Relaxed structures from a DFT study of V4P3 (Cmcm)

They can include metastable forms and reference structures, such as a clean host or a free molecule. Learned potentials proposed many of the starting structures, and made any amorphous part.

A crystal (V4P3), relaxed in rev-vdW-DF2:
{"group": "Cmcm", "cell": {"a": 3.238, "b": 13.247, "c": 17.104}, "sites": [["P", "4c", 0, 0.3026, 0.25], ["P", "4c", 0, 0.4191, 0.75], ["P", "8f", 0, 0.0988, 0.6169], ["P", "8f", 0, 0.157, 0.0765], ["V", "4a", 0, 0, 0], ["V", "4c", 0, 0.0603, 0.75], ["V", "8f", 0, 0.2648, 0.6605], ["V", "8f", 0, 0.3312, 0.027], ["V", "8f", 0, 0.4674, 0.6188]]}
